Relaxed structures from a DFT study of an O vacancy near the interface of amorphous SiO2 on amorphous InGaZnO4

They can include metastable forms and reference structures, such as a clean host or a free molecule. Learned potentials proposed many of the starting structures, and made any amorphous part.

A reaction's end (Ga20HIn20O149Si35Zn20, charge +1), relaxed in r2SCAN:
245
Lattice="11 0 0 0 11 0 0 0 26.3236" pbc="T T T"
O 6.849 4.549 0.003
Si 9.286 10.094 0.089
O 4.698 10.295 0.082
O 7.59 9.993 0.191
O 9.749 0.567 0.397
O 6.682 1.903 0.44
Zn 0.456 5.807 0.506
O 1.549 7.49 0.547
Zn 8.809 2.146 0.572
O 4.609 3.768 0.585
Ga 6.223 0.164 0.728
O 2.146 2.485 0.731
O 2.039 10.398 0.828
In 5.394 5.809 0.937
O 9.562 6.04 0.983
O 6.664 7.458 1.145
O 9.978 9.066 1.163
In 8.651 7.577 1.914
Ga 0.894 8.773 1.899
Zn 2.982 3.859 1.974
O 8.978 3.329 2.088
O 1.056 4.758 2.132
In 1.778 0.989 2.187
O 5.976 10.836 2.504
O 4.283 5.431 2.688
Zn 4.55 9.426 2.737
Ga 10.642 3.665 2.76
O 2.665 8.49 2.891
O 10.88 7.539 3.089
O 0.296 2.009 3.179
O 5.917 2.91 3.202
O 0.643 10.225 3.21
Zn 7.785 2.607 3.362
O 3.431 10.974 3.351
O 3.044 2.554 3.488
O 8.109 8.621 3.647
Zn 3.657 7.01 3.689
Ga 5.53 4.586 3.833
Zn 0.74 5.947 3.776
Zn 7.403 10.383 3.784
O 6.996 5.703 3.927
In 4.944 1.264 4.014
O 8.431 1 4.221
Ga 2.168 9.913 4.195
O 5.094 8.255 4.287
O 10.34 4.592 4.403
In 9.948 8.461 4.733
In 10.516 1.061 4.893
O 2.353 6.142 4.886
Zn 6.845 7.491 4.865
Ga 2.498 2.233 5.229
In 8.432 5.009 5.328
O 6.144 10.925 5.271
O 1.663 0.572 5.492
O 4.731 4.657 5.485
O 7.255 3.258 5.623
O 8.658 7.038 5.825
O 2.624 9.094 5.763
O 9.978 10.207 5.793
O 4.167 1.842 5.972
Zn 5.008 9.36 5.977
O 0.177 7.411 6.116
Zn 10.755 3.484 6.199
O 1.77 3.607 6.245
Ga 1.959 7.466 6.223
In 7.681 1.204 6.257
Ga 3.09 4.959 6.326
Ga 5.624 3.619 6.789
O 6.218 8.005 6.933
O 9.521 4.835 7.226
H 10.971 1.122 7.314
In 2.078 10.556 7.345
O 2.982 6.508 7.389
Ga 9.954 6.788 7.389
O 6.104 1.938 7.608
O 4.257 10.18 7.609
O 6.597 4.968 7.729
Zn 9.878 10.05 7.724
Ga 4.525 1.005 7.757
O 3.928 4.006 7.84
O 7.801 10.749 7.86
Ga 7.42 8.888 8
O 0.081 0.551 8.108
O 8.661 2.253 8.201
Zn 5.519 6.555 8.201
O 9.18 8.314 8.245
O 2.777 1.312 8.452
Ga 8.034 4.018 8.507
O 1.48 8.971 8.476
Ga 2.51 3.14 8.64
O 0.319 6.393 8.709
O 0.696 3.404 8.978
Ga 7.07 1.204 9.202
Zn 10.271 1.991 9.281
In 2.263 7.131 9.344
O 4.429 7.568 9.457
Ga 10.809 4.925 9.603
O 5.176 0.651 9.681
O 6.861 8.889 9.758
In 4.836 9.559 9.834
O 6.921 3.063 9.878
O 8.957 4.948 9.85
Zn 1.043 9.642 10.244
O 3.391 3.138 10.393
Zn 5.242 3.81 10.451
O 6.115 5.666 10.667
O 3.142 5.805 10.724
O 10.38 10.445 10.661
O 7.806 0.529 10.776
O 2.978 10.115 10.864
In 3.262 1.139 10.956
In 8.463 9.475 10.976
O 9.843 2.381 11.218
Ga 7.905 5.74 11.209
O 1.434 8.027 11.239
Ga 4.68 6.648 11.316
O 0.428 5.003 11.351
Zn 2.284 4.306 11.533
O 8.84 7.264 11.648
In 7.776 2.407 11.763
Ga 10.694 0.836 11.893
O 1.357 1.589 11.893
O 4.823 8.41 12.044
O 5.703 2.535 12.245
Zn 10.304 3.898 12.514
O 7.862 4.432 12.549
In 0.326 6.837 12.501
In 2.787 8.907 12.801
O 7.652 9.433 12.923
O 3.621 1.169 13.072
O 4.608 5.601 13.098
O 9.954 10.97 13.359
O 5.945 0.125 13.522
Si 5.144 1.543 13.488
O 2.421 4.169 13.476
O 2.276 6.853 13.515
Ga 5.821 9.132 13.511
Zn 8.541 7.778 13.572
O 10.223 5.513 13.681
O 10.423 8.341 13.672
O 1.39 10.127 13.752
Zn 7.909 0.108 13.884
O 10.805 2.65 13.944
In 6.129 4.21 13.886
Si 3.177 5.561 13.947
O 8.235 2.012 13.957
In 1.908 2.099 13.952
Si 10.865 9.826 14.138
O 6.672 7.669 14.412
O 4.155 9.189 14.506
O 5.275 2.523 14.733
Si 9.49 2.503 14.9
Si 9.783 5.414 15.232
O 9.11 3.966 15.491
O 3.478 5.585 15.527
O 8.695 6.614 15.489
O 6.433 5.24 15.566
Si 7.037 6.69 15.669
O 10.363 9.965 15.685
O 2.101 2.009 15.933
O 9.813 1.503 16.119
O 0.086 5.603 16.14
Si 4.1 9.684 16.073
O 5.423 10.6 16.23
O 2.774 10.509 16.447
O 7.918 10.796 16.4
Si 9.535 10.987 16.62
Si 2.477 0.986 17.098
O 4.44 3.707 17.085
Si 3.621 5.075 17.058
O 6.665 7.377 17.073
O 4.261 8.466 17.107
Si 6.536 0.171 17.234
O 6.336 1.762 17.43
O 2.12 4.9 17.664
Si 0.608 5.472 17.656
Si 5.272 7.483 17.902
O 3.793 1.384 17.976
Si 4.976 2.49 17.971
O 4.464 6.097 17.994
O 1.267 0.891 18.167
O 9.919 10.753 18.154
O 0.585 6.975 18.264
O 10.593 4.532 18.499
O 6.491 10.471 18.691
Si 10.93 0.693 19.024
O 10.089 2.055 19.251
O 5.745 8.049 19.35
O 5.336 3.038 19.457
O 2.6 8.094 19.591
Si 1.154 7.37 19.713
Si 10.331 3.557 19.764
Si 5.87 9.587 19.897
O 4.338 9.953 20.3
O 0.278 0.019 20.437
O 3.099 3.986 20.436
O 0.16 8.389 20.479
O 1.333 6.015 20.564
O 0.634 3.503 20.705
Si 4.677 3.823 20.692
O 9.081 4.073 20.677
O 5.242 5.334 20.88
Si 3.327 8.819 20.853
Si 1.759 4.563 21.103
Si 0.601 9.714 21.319
O 6.713 9.78 21.251
O 4.037 7.652 21.742
O 2.174 9.577 21.695
O 4.912 2.993 22.058
Si 4.998 6.394 22.079
Si 8.79 3.949 22.266
O 6.461 6.955 22.422
O 7.497 3.03 22.534
O 1.911 4.718 22.698
O 10.812 9.808 22.706
O 8.879 8.036 22.833
Si 6.738 10.361 22.784
O 6.046 0.82 22.887
Si 6.075 2.418 23.014
O 10.126 3.395 22.988
O 8.526 5.402 22.99
O 8.321 10.609 23.085
Si 7.842 6.87 23.212
O 4.357 5.565 23.348
Si 9.415 9.471 23.398
O 6.083 9.357 23.847
Si 2.911 5.042 23.91
O 5.747 2.872 24.539
Si 10.534 3.43 24.559
O 0.703 2.349 24.829
O 2.953 3.668 24.787
O 2.35 6.311 24.772
O 7.569 6.906 24.823
O 9.654 9.415 24.987
O 2.933 0.893 25.134
O 10.87 4.928 25.137
O 2.801 9.068 25.082
O 9.096 3.172 25.307
Si 2.213 2.352 25.433
In 8.681 5.261 25.65
In 6.193 8.441 25.643
Si 2.743 7.564 25.729
Si 3.102 10.454 25.91
Si 5.912 3.216 26.108
O 4.301 7.29 26.206

A reaction's end (Ga20HIn20O149Si35Zn20, charge +1), relaxed in r2SCAN:
245
Lattice="11 0 0 0 11 0 0 0 26.3236" pbc="T T T"
Si 9.293 10.137 0.108
O 4.7 10.327 0.134
O 7.599 10.019 0.188
O 6.695 1.941 0.428
O 9.73 0.602 0.487
O 1.537 7.518 0.532
Zn 8.809 2.204 0.634
O 4.625 3.809 0.583
Zn 0.455 5.823 0.562
Ga 6.25 0.206 0.731
O 2.15 2.569 0.737
O 2.035 10.465 0.843
In 5.399 5.846 0.93
O 9.552 6.061 1.004
O 6.658 7.503 1.16
O 9.986 9.086 1.169
In 8.648 7.601 1.934
Ga 0.877 8.786 1.891
Zn 2.987 3.941 1.986
In 1.868 1.075 2.194
O 9.012 3.315 2.195
O 1.063 4.816 2.205
O 6.027 10.874 2.509
O 4.289 5.479 2.688
Zn 4.588 9.455 2.679
Ga 10.664 3.718 2.848
O 2.662 8.52 2.837
O 10.895 7.577 3.117
O 5.965 2.928 3.185
O 0.664 10.296 3.219
O 0.403 2.09 3.271
O 3.469 10.991 3.345
O 3.113 2.578 3.449
Zn 7.831 2.637 3.516
Zn 3.642 7.058 3.732
O 8.126 8.623 3.682
Ga 5.542 4.601 3.803
Zn 7.411 10.382 3.811
O 7.003 5.723 3.942
Zn 0.771 6.011 3.904
In 4.986 1.29 4.009
Ga 2.223 9.884 4.144
O 8.525 0.959 4.282
O 5.093 8.312 4.255
O 10.335 4.641 4.475
In 10.618 0.727 4.633
In 9.93 8.359 4.817
Zn 6.815 7.5 4.876
O 2.384 6.261 4.958
Ga 2.518 2.275 5.186
O 6.171 10.949 5.275
In 8.394 5.022 5.392
O 1.643 0.658 5.472
O 4.754 4.651 5.458
O 7.316 3.206 5.571
O 2.587 9.152 5.743
O 10.062 10.124 5.847
O 8.619 7.037 5.887
O 4.191 1.879 5.95
H 10.314 2.156 6.026
Zn 4.991 9.381 5.965
O 1.796 3.683 6.13
O 0.196 7.257 6.118
In 7.733 1.185 6.298
Zn 10.861 3.696 6.297
Ga 3.107 5.032 6.272
Ga 1.933 7.623 6.517
Ga 5.584 3.569 6.77
O 6.189 7.99 6.908
O 9.518 4.838 7.261
In 1.982 10.626 7.335
O 3.112 6.51 7.417
Ga 9.975 6.763 7.451
O 6.12 1.91 7.592
O 4.221 10.168 7.579
Ga 4.539 0.973 7.738
O 6.608 4.912 7.675
O 3.926 4.018 7.802
Zn 9.863 10.094 7.79
O 7.815 10.688 7.852
Ga 7.428 8.811 7.995
Zn 5.398 6.498 8.091
O 8.691 2.195 8.166
O 1.625 8.736 8.239
O 9.197 8.282 8.263
O 2.811 1.331 8.414
O 0.258 0.177 8.492
Ga 8.013 3.95 8.528
Ga 2.556 3.147 8.649
O 0.358 6.314 8.725
O 0.71 3.368 8.848
Zn 10.406 1.825 9.079
Ga 7.063 1.137 9.218
In 2.308 7.031 9.409
O 4.467 7.499 9.489
O 5.187 0.6 9.65
Ga 10.806 4.832 9.589
O 6.853 8.843 9.743
O 8.958 4.894 9.847
In 4.819 9.509 9.786
O 6.932 2.999 9.865
Zn 0.961 9.596 9.988
O 3.396 3.088 10.395
Zn 5.265 3.746 10.528
O 6.14 5.587 10.725
O 2.925 10.055 10.733
O 7.807 0.464 10.777
O 3.199 5.722 10.75
In 3.202 1.072 10.901
O 10.36 10.191 10.855
In 8.431 9.39 10.997
O 9.876 2.301 11.136
O 1.395 8.007 11.149
Ga 7.929 5.671 11.233
O 0.452 4.939 11.319
Ga 4.722 6.607 11.339
Zn 2.302 4.254 11.561
In 7.83 2.348 11.75
O 8.861 7.194 11.676
Ga 10.668 0.736 11.848
O 1.334 1.51 11.876
O 4.796 8.39 12.037
O 5.738 2.502 12.226
In 0.272 6.828 12.432
Zn 10.344 3.821 12.479
O 7.901 4.359 12.559
In 2.742 8.879 12.735
O 7.633 9.377 12.944
O 3.626 1.129 13
O 4.615 5.565 13.114
Si 5.142 1.503 13.447
O 2.261 6.813 13.442
O 9.949 10.973 13.407
O 5.946 0.09 13.501
O 2.43 4.122 13.49
Ga 5.791 9.1 13.513
Zn 8.539 7.748 13.602
O 10.265 5.463 13.652
O 10.427 8.314 13.679
O 1.388 10.102 13.745
Zn 7.908 0.067 13.889
In 1.903 2.024 13.921
O 10.812 2.617 13.934
In 6.143 4.155 13.882
Si 3.165 5.539 13.933
O 8.227 1.98 13.956
Si 10.861 9.804 14.143
O 6.621 7.625 14.416
O 4.122 9.181 14.486
O 5.239 2.479 14.699
Si 9.495 2.47 14.883
Si 9.792 5.382 15.192
O 8.678 6.574 15.421
O 9.119 3.938 15.469
O 3.444 5.606 15.52
O 6.429 5.185 15.566
Si 7.019 6.643 15.654
O 10.371 9.934 15.701
O 2.11 1.964 15.9
O 9.817 1.483 16.114
O 0.063 5.603 16.138
Si 4.093 9.662 16.056
O 5.414 10.587 16.212
O 7.915 10.786 16.387
O 2.77 10.474 16.47
Si 9.535 10.97 16.616
Si 3.602 5.078 17.044
Si 2.472 0.965 17.087
O 4.41 3.701 17.056
O 6.682 7.318 17.074
O 4.286 8.439 17.079
Si 6.526 0.168 17.212
O 6.319 1.759 17.405
Si 0.592 5.478 17.649
O 2.104 4.907 17.661
Si 4.959 2.491 17.945
Si 5.284 7.461 17.891
O 3.782 1.381 17.969
O 4.459 6.083 17.991
O 1.253 0.899 18.149
O 9.904 10.76 18.159
O 0.569 6.983 18.256
O 10.587 4.54 18.509
O 6.49 10.476 18.675
Si 10.922 0.702 19.016
O 10.088 2.065 19.264
O 5.753 8.05 19.334
O 5.324 3.055 19.427
O 2.591 8.095 19.578
Si 1.14 7.38 19.702
Si 10.338 3.566 19.775
Si 5.868 9.59 19.878
O 4.333 9.954 20.272
O 0.288 0.033 20.428
O 3.111 4.03 20.436
O 0.153 8.404 20.473
O 1.312 6.03 20.562
O 0.648 3.51 20.71
Si 4.689 3.846 20.672
O 9.1 4.093 20.702
Si 3.326 8.823 20.832
O 5.277 5.349 20.869
Si 1.762 4.586 21.1
O 6.698 9.793 21.243
Si 0.605 9.727 21.31
O 4.051 7.662 21.72
O 2.178 9.578 21.685
O 4.931 3.015 22.037
Si 5.018 6.412 22.061
Si 8.805 3.973 22.289
O 6.478 6.981 22.42
O 7.512 3.055 22.555
O 1.916 4.747 22.696
O 10.821 9.835 22.699
Si 6.734 10.382 22.772
O 6.051 0.845 22.881
O 8.898 8.062 22.864
Si 6.081 2.444 23.009
O 10.136 3.426 23.023
O 8.536 5.427 23.023
O 8.318 10.628 23.071
Si 7.85 6.9 23.224
O 4.373 5.588 23.333
Si 9.427 9.51 23.402
O 6.078 9.39 23.849
Si 2.922 5.086 23.897
O 5.742 2.901 24.534
Si 10.552 3.458 24.591
O 2.366 6.367 24.745
O 0.724 2.375 24.841
O 2.965 3.721 24.789
O 7.57 6.944 24.836
O 9.682 9.502 24.993
O 2.804 9.12 25.105
O 2.968 0.949 25.168
O 10.893 4.955 25.172
Si 2.234 2.407 25.442
O 9.122 3.198 25.354
In 8.697 5.297 25.645
In 6.197 8.476 25.644
Si 2.742 7.603 25.724
Si 3.11 10.502 25.935
Si 5.923 3.254 26.099
O 4.3 7.329 26.208
O 6.862 4.587 26.317

A reaction's end (Ga20HIn20O149Si35Zn20, charge +1), relaxed in r2SCAN:
245
Lattice="11 0 0 0 11 0 0 0 26.3236" pbc="T T T"
O 6.863 4.553 0.005
Si 9.271 10.101 0.104
O 4.689 10.292 0.104
O 7.581 9.98 0.173
O 6.678 1.906 0.399
O 9.708 0.558 0.509
O 4.609 3.786 0.54
Zn 0.445 5.78 0.544
O 1.503 7.487 0.476
Zn 8.796 2.168 0.603
Ga 6.235 0.173 0.703
O 2.146 2.508 0.702
O 2.036 10.412 0.817
In 5.383 5.814 0.905
O 9.542 6.046 0.985
O 6.602 7.497 1.154
O 9.96 9.043 1.165
Ga 0.833 8.744 1.8
Zn 2.997 3.903 1.913
In 8.59 7.553 1.91
O 9.018 3.299 2.141
In 1.917 1.024 2.184
O 1.078 4.779 2.175
O 6.012 10.835 2.486
O 4.295 5.429 2.663
O 2.773 8.422 2.706
Zn 4.636 9.407 2.66
Ga 10.668 3.683 2.802
O 5.948 2.891 3.132
O 10.977 7.564 3.113
O 0.404 2.041 3.213
O 0.727 10.258 3.17
O 3.141 2.527 3.357
O 3.448 10.934 3.433
Zn 7.819 2.662 3.469
O 8.132 8.595 3.64
Zn 3.723 6.993 3.718
Ga 5.558 4.559 3.785
Zn 7.43 10.352 3.787
O 7.009 5.695 3.888
Zn 0.817 5.963 3.893
In 5.016 1.241 4
Ga 2.268 9.643 4.006
O 8.49 0.971 4.213
O 5.105 8.301 4.29
In 10.544 0.621 4.441
O 10.322 4.619 4.419
In 9.928 8.268 4.807
O 2.401 6.359 4.947
Zn 6.828 7.464 4.874
Ga 2.629 2.432 5.122
O 6.218 10.931 5.262
O 4.744 4.661 5.428
In 8.381 4.998 5.394
O 7.275 3.201 5.514
O 1.52 0.959 5.674
O 2.347 9.219 5.727
O 10.018 10.094 5.735
O 8.571 7.015 5.844
O 4.224 1.899 5.904
O 1.792 3.823 5.932
Zn 5.104 9.383 5.982
Zn 10.814 3.57 6.111
O 0.162 7.181 6.148
H 0.857 1.482 6.218
In 7.738 1.2 6.285
Ga 3.114 5.095 6.271
Ga 1.886 7.624 6.527
Ga 5.559 3.56 6.753
O 6.216 7.989 6.957
O 9.477 4.83 7.26
O 3.094 6.548 7.42
In 2.084 10.568 7.394
Ga 9.989 6.692 7.517
O 4.217 10.174 7.501
O 6.12 1.922 7.587
O 6.589 4.901 7.671
Zn 9.903 10.047 7.715
Ga 4.598 0.944 7.81
O 3.896 4.022 7.76
O 7.852 10.685 7.85
Zn 10.583 1.972 8.028
Ga 7.462 8.819 8.022
O 8.64 2.204 8.123
Zn 5.476 6.499 8.177
O 9.228 8.264 8.229
O 0.292 0.2 8.254
O 1.619 8.7 8.283
O 2.875 1.329 8.462
Ga 8.015 3.974 8.538
Ga 2.614 3.154 8.716
O 0.35 6.255 8.794
O 0.788 3.349 8.908
Ga 7.163 1.141 9.243
In 2.31 6.99 9.421
O 4.472 7.513 9.511
O 5.281 0.534 9.637
Ga 10.813 4.748 9.667
O 6.921 8.825 9.782
O 6.956 3.003 9.875
O 8.958 4.913 9.869
In 4.896 9.481 9.934
Zn 1.01 9.553 10.027
O 3.462 3.083 10.431
Zn 5.314 3.756 10.57
O 6.154 5.628 10.681
O 2.95 10.06 10.749
O 10.399 10.27 10.709
O 7.88 0.504 10.838
O 3.224 5.699 10.752
In 3.177 1.077 10.927
In 8.502 9.421 11.009
O 1.431 8 11.183
O 9.84 2.478 11.338
Ga 7.935 5.699 11.258
O 0.5 4.951 11.368
Ga 4.727 6.601 11.359
Zn 2.334 4.236 11.591
Ga 10.626 0.845 11.685
O 8.908 7.208 11.691
In 7.835 2.438 11.802
O 1.325 1.561 11.873
O 4.814 8.404 12.054
O 5.737 2.486 12.227
In 0.256 6.832 12.433
Zn 10.48 3.814 12.605
O 7.773 4.449 12.62
In 2.741 8.875 12.78
O 7.647 9.38 12.933
O 3.629 1.114 13.016
O 4.602 5.586 13.127
O 9.971 0.004 13.271
O 5.958 0.096 13.515
Si 5.146 1.507 13.453
O 2.436 4.11 13.518
O 2.244 6.814 13.471
Ga 5.807 9.126 13.544
Zn 8.557 7.769 13.621
O 10.446 8.365 13.645
O 10.237 5.479 13.673
Zn 7.952 0.111 13.765
O 1.408 10.16 13.751
In 1.889 1.962 13.947
In 6.109 4.189 13.947
O 8.238 2 14.017
Si 3.15 5.538 13.952
O 10.856 2.639 14.104
Si 10.859 9.873 14.078
O 6.632 7.661 14.444
O 4.12 9.181 14.504
O 5.232 2.486 14.706
Si 9.485 2.494 14.965
Si 9.777 5.399 15.217
O 8.683 6.61 15.447
O 9.085 3.972 15.516
O 3.453 5.606 15.534
O 6.413 5.233 15.621
O 10.338 10.016 15.623
Si 7.024 6.682 15.687
O 2.162 1.955 15.92
O 0.069 5.609 16.14
Si 4.086 9.653 16.079
O 9.756 1.516 16.215
O 5.406 10.577 16.231
O 2.764 10.459 16.506
O 7.908 10.742 16.459
Si 9.517 10.972 16.631
Si 2.491 0.959 17.113
O 4.41 3.69 17.065
Si 3.611 5.072 17.054
O 6.691 7.361 17.107
O 4.272 8.422 17.095
Si 6.518 0.155 17.234
O 6.329 1.752 17.403
Si 0.594 5.466 17.65
O 2.111 4.911 17.671
Si 4.973 2.482 17.949
Si 5.282 7.459 17.91
O 3.804 1.364 17.996
O 4.476 6.069 18.004
O 9.96 10.706 18.15
O 1.272 0.925 18.175
O 0.549 6.965 18.271
O 10.593 4.502 18.487
O 6.443 10.485 18.707
Si 10.936 0.679 19.017
O 10.07 2.025 19.271
O 5.349 3.053 19.426
O 5.727 8.044 19.362
O 2.574 8.075 19.6
Si 1.122 7.359 19.716
Si 10.337 3.533 19.755
Si 5.842 9.584 19.902
O 4.311 9.938 20.32
O 0.305 0.01 20.431
O 3.115 4.023 20.406
O 0.135 8.379 20.492
O 1.292 6.003 20.569
O 0.652 3.472 20.684
Si 4.691 3.835 20.659
O 9.105 4.083 20.68
O 5.279 5.335 20.874
Si 3.307 8.796 20.861
Si 1.759 4.553 21.076
Si 0.593 9.706 21.319
O 6.694 9.778 21.255
O 4.029 7.629 21.743
O 2.157 9.539 21.721
O 4.914 2.996 22.024
Si 5.008 6.387 22.07
Si 8.798 3.955 22.261
O 6.462 6.966 22.437
O 7.503 3.036 22.516
O 1.917 4.693 22.673
O 10.793 9.832 22.699
Si 6.714 10.367 22.78
O 6.037 0.833 22.882
O 8.884 8.041 22.869
Si 6.074 2.432 22.986
O 10.128 3.402 22.996
O 8.526 5.402 23.012
O 8.293 10.606 23.106
Si 7.841 6.874 23.226
O 4.369 5.547 23.336
Si 9.41 9.489 23.407
O 6.036 9.378 23.846
Si 2.915 5.034 23.877
O 5.752 2.904 24.509
Si 10.536 3.413 24.564
O 2.342 6.312 24.719
O 0.703 2.326 24.814
O 2.95 3.665 24.764
O 7.563 6.912 24.839
O 9.683 9.47 24.996
O 2.948 0.894 25.127
O 2.794 9.075 25.066
O 10.875 4.905 25.165
O 9.099 3.151 25.316
Si 2.216 2.352 25.408
In 8.691 5.253 25.631
In 6.163 8.442 25.621
Si 2.725 7.558 25.682
Si 3.101 10.454 25.897
Si 5.917 3.228 26.078
O 4.279 7.281 26.167

A reaction's end (Ga20HIn20O149Si35Zn20, charge +1), relaxed in HSE06:
245
Lattice="11 0 0 0 11 0 0 0 26.3236" pbc="T T T"
O 6.849 4.596 0.004
Si 9.278 10.137 0.084
O 4.689 10.361 0.098
O 7.585 10.018 0.183
O 9.709 0.604 0.432
O 6.674 1.948 0.426
O 1.542 7.535 0.539
Zn 8.798 2.209 0.603
O 4.617 3.825 0.571
Zn 0.436 5.849 0.559
Ga 6.232 0.208 0.717
O 2.15 2.56 0.729
O 2.048 10.478 0.845
In 5.383 5.852 0.923
O 9.535 6.089 1.01
O 6.669 7.488 1.118
O 9.977 9.104 1.156
In 8.637 7.639 1.908
Ga 0.884 8.802 1.896
Zn 2.983 3.934 1.982
In 1.874 1.078 2.193
O 9.019 3.295 2.183
O 1.047 4.815 2.193
O 6.012 10.873 2.496
O 4.302 5.485 2.689
Zn 4.575 9.47 2.705
Ga 10.662 3.708 2.84
O 2.665 8.535 2.849
O 10.907 7.6 3.119
O 5.954 2.922 3.211
O 0.673 10.312 3.204
O 0.399 2.081 3.261
O 3.459 0.003 3.368
O 3.1 2.575 3.446
Zn 7.826 2.642 3.505
Zn 3.636 7.062 3.741
O 8.127 8.631 3.662
Ga 5.534 4.598 3.817
Zn 7.408 10.398 3.801
Zn 0.768 6.012 3.886
In 4.975 1.292 4.018
O 6.992 5.711 3.956
Ga 2.21 9.894 4.154
O 8.521 0.971 4.291
O 5.091 8.315 4.267
O 10.324 4.64 4.459
In 10.612 0.728 4.622
In 9.92 8.347 4.808
Zn 6.817 7.498 4.858
O 2.374 6.264 4.961
Ga 2.504 2.265 5.182
O 6.172 10.968 5.266
In 8.401 5.03 5.382
O 1.62 0.658 5.478
O 4.74 4.646 5.468
O 7.321 3.232 5.579
O 2.55 9.159 5.753
O 10.056 10.116 5.805
O 4.167 1.858 5.941
O 8.615 7.037 5.865
H 10.291 2.147 6.02
Zn 5.012 9.394 5.97
O 1.786 3.683 6.105
O 0.183 7.269 6.126
In 7.718 1.216 6.29
Zn 10.854 3.704 6.273
Ga 3.09 5.027 6.276
Ga 1.919 7.623 6.52
Ga 5.58 3.595 6.789
O 6.201 8.008 6.919
O 9.514 4.855 7.252
In 1.976 10.628 7.339
O 3.072 6.5 7.425
Ga 9.972 6.768 7.453
O 6.106 1.928 7.579
O 4.213 10.179 7.57
Ga 4.529 0.984 7.726
O 6.6 4.917 7.703
Zn 9.862 10.102 7.745
O 3.903 4.005 7.795
O 7.812 10.713 7.829
Ga 7.433 8.843 7.994
Zn 5.431 6.524 8.111
O 8.691 2.208 8.153
O 9.19 8.294 8.237
O 1.635 8.745 8.259
O 2.806 1.325 8.415
O 0.249 0.174 8.476
Ga 8.017 3.951 8.527
Ga 2.554 3.134 8.665
O 0.345 6.328 8.741
O 0.715 3.378 8.866
Zn 10.408 1.828 9.065
Ga 7.057 1.137 9.21
In 2.308 7.035 9.41
O 4.465 7.515 9.492
O 5.191 0.6 9.626
Ga 10.81 4.842 9.6
O 6.846 8.883 9.733
In 4.806 9.523 9.752
O 6.941 2.992 9.86
O 8.962 4.886 9.85
Zn 0.95 9.575 10.003
O 3.396 3.075 10.403
Zn 5.28 3.731 10.546
O 6.134 5.588 10.722
O 3.202 5.734 10.744
O 7.816 0.474 10.764
O 2.951 10.059 10.75
In 3.202 1.069 10.926
O 10.349 10.187 10.857
In 8.416 9.401 11.002
O 9.89 2.288 11.153
Ga 7.923 5.668 11.227
O 1.411 7.998 11.171
O 0.459 4.947 11.328
Ga 4.723 6.611 11.336
Zn 2.318 4.269 11.562
In 7.845 2.349 11.737
O 8.82 7.201 11.667
Ga 10.672 0.72 11.86
O 1.343 1.476 11.908
O 4.794 8.368 12.065
O 5.76 2.487 12.215
Zn 10.367 3.809 12.485
O 7.884 4.354 12.548
In 0.312 6.816 12.467
In 2.76 8.866 12.745
O 7.63 9.381 12.941
O 3.643 1.16 13.009
O 4.625 5.546 13.115
Si 5.166 1.51 13.443
O 9.97 10.952 13.418
O 5.95 0.091 13.511
O 2.442 4.12 13.491
O 2.283 6.8 13.453
Ga 5.8 9.094 13.523
Zn 8.539 7.742 13.591
O 10.267 5.455 13.655
O 10.426 8.295 13.677
O 1.398 10.046 13.765
Zn 7.915 0.065 13.894
In 1.921 2.035 13.933
O 8.263 1.971 13.936
O 10.837 2.614 13.947
In 6.164 4.163 13.883
Si 3.186 5.526 13.94
Si 10.868 9.777 14.152
O 6.653 7.642 14.446
O 4.142 9.185 14.499
O 5.283 2.491 14.686
Si 9.515 2.456 14.881
Si 9.802 5.366 15.197
O 8.698 6.558 15.433
O 9.136 3.92 15.469
O 3.46 5.592 15.523
O 6.446 5.194 15.556
Si 7.047 6.641 15.668
O 10.36 9.91 15.703
O 2.125 1.925 15.901
O 9.829 1.462 16.105
O 0.074 5.585 16.139
Si 4.117 9.655 16.068
O 5.425 10.592 16.23
O 7.92 10.791 16.41
O 2.791 10.451 16.496
Si 9.541 10.956 16.619
Si 3.615 5.078 17.049
Si 2.486 0.942 17.097
O 4.412 3.696 17.068
O 6.715 7.296 17.097
O 4.326 8.426 17.076
Si 6.533 0.172 17.231
O 6.32 1.76 17.429
O 2.117 4.923 17.663
Si 0.599 5.473 17.651
Si 5.313 7.45 17.896
O 3.787 1.376 17.978
Si 4.958 2.488 17.96
O 4.478 6.079 17.988
O 1.27 0.875 18.157
O 9.921 10.747 18.157
O 0.554 6.975 18.258
O 10.603 4.525 18.504
O 6.493 10.477 18.689
Si 10.937 0.686 19.016
O 10.111 2.052 19.253
O 5.768 8.049 19.337
O 5.308 3.053 19.441
O 2.573 8.093 19.572
Si 1.128 7.374 19.701
Si 10.345 3.552 19.767
Si 5.866 9.587 19.882
O 4.327 9.939 20.262
O 0.287 0.019 20.431
O 3.101 4.023 20.47
O 0.146 8.395 20.477
O 1.308 6.025 20.555
O 0.639 3.512 20.719
Si 4.679 3.838 20.688
O 9.091 4.06 20.675
Si 3.316 8.814 20.822
O 5.268 5.339 20.878
Si 1.749 4.588 21.112
O 6.684 9.803 21.247
Si 0.602 9.716 21.311
O 4.037 7.653 21.704
O 2.174 9.569 21.68
O 4.932 3.003 22.044
Si 5.001 6.408 22.059
Si 8.796 3.971 22.262
O 6.452 6.983 22.428
O 7.51 3.053 22.546
O 1.886 4.771 22.705
O 10.82 9.819 22.7
O 8.879 8.064 22.836
Si 6.739 10.388 22.773
O 6.059 0.848 22.901
O 8.525 5.436 22.948
Si 6.086 2.445 23.014
O 10.122 3.441 23.014
O 8.325 10.629 23.051
Si 7.845 6.891 23.193
O 4.345 5.591 23.326
Si 9.418 9.501 23.386
Si 2.901 5.095 23.9
O 6.095 9.395 23.852
O 5.751 2.915 24.532
Si 10.53 3.492 24.58
O 0.696 2.41 24.85
O 2.943 3.725 24.782
O 2.363 6.371 24.762
O 7.581 6.924 24.806
O 9.651 9.478 24.978
O 2.924 0.952 25.143
O 2.793 9.128 25.104
O 10.857 4.987 25.164
O 9.102 3.235 25.343
Si 2.21 2.413 25.433
In 6.213 8.463 25.622
In 8.68 5.314 25.668
Si 2.741 7.617 25.728
Si 3.1 10.517 25.921
Si 5.915 3.264 26.098
O 4.3 7.341 26.204
